Relaxed crystal structures

Rb2Zn3Se4 (Ibam), relaxed in HSE06:
{"group": "Ibam", "cell": {"a": 6.025, "b": 11.709, "c": 14.162}, "sites": [["Rb", "8j", 0.2343, 0.3773, 0], ["Zn", "4a", 0, 0, 0.25], ["Zn", "8g", 0, 0.272, 0.25], ["Se", "16k", 0.2235, 0.1321, 0.1498]]}

Zn2P2Se6 (R-3), relaxed in HSE06:
{"group": "R-3", "cell": {"a": 6.312, "c": 22.404}, "sites": [["Zn", "6c", 0, 0, 0.1669], ["P", "6c", 0, 0, 0.4507], ["Se", "18f", 0.3328, 0.0012, 0.0918]]}

ZnPSe2S (C2/m), relaxed in HSE06:
{"group": "C2/m", "cell": {"a": 6.152, "b": 10.834, "c": 7.682, "beta": 104.81}, "sites": [["Zn", "4g", 0, 0.334, 0], ["P", "4i", 0.0384, 0, 0.1479], ["S", "4i", 0.7368, 0, 0.209], ["Se", "8j", 0.2387, 0.1671, 0.2292]]}

Rb2Zn2BeSe4 (Ibam), relaxed in HSE06:
{"group": "Ibam", "cell": {"a": 5.976, "b": 11.144, "c": 14.043}, "sites": [["Rb", "8j", 0.2298, 0.3734, 0], ["Be", "4a", 0, 0, 0.25], ["Zn", "8g", 0, 0.2781, 0.25], ["Se", "16k", 0.211, 0.1212, 0.1546]]}

Zn2PSe2S (C2/m), relaxed in HSE06:
{"group": "C2/m", "cell": {"a": 7.342, "b": 12.249, "c": 8.087, "beta": 123.71}, "sites": [["Zn", "4g", 0, 0.3483, 0], ["Zn", "4h", 0, 0.2527, 0.5], ["P", "4i", 0.0607, 0, 0.1678], ["S", "4i", 0.7502, 0, 0.1305], ["Se", "8j", 0.1037, 0.2053, 0.2573]]}

ZnPSe2S (P-1), relaxed in HSE06:
{"group": "P-1", "cell": {"a": 6.428, "b": 6.199, "c": 8.316, "alpha": 98.67, "beta": 104.52, "gamma": 118.68}, "sites": [["Zn", "2i", 0.3614, 0.768, 0.1029], ["P", "2i", 0.0891, 0.1193, 0.1425], ["Se", "2i", 0.803, 0.193, 0.1942], ["Se", "2i", 1.1589, 0.8839, 0.2871], ["S", "2i", 0.4195, 0.4517, 0.1854]]}

ZnPSe2S (P-1), relaxed in HSE06:
{"group": "P-1", "cell": {"a": 6.411, "b": 6.179, "c": 8.45, "alpha": 98.55, "beta": 108.7, "gamma": 117.49}, "sites": [["Zn", "2i", 0.3753, 0.7803, 0.1051], ["P", "2i", 0.1008, 0.1131, 0.1472], ["Se", "2i", 0.8254, 0.2018, 0.1999], ["S", "2i", 0.1743, 0.8851, 0.2696], ["Se", "2i", 0.467, 0.4737, 0.2125]]}
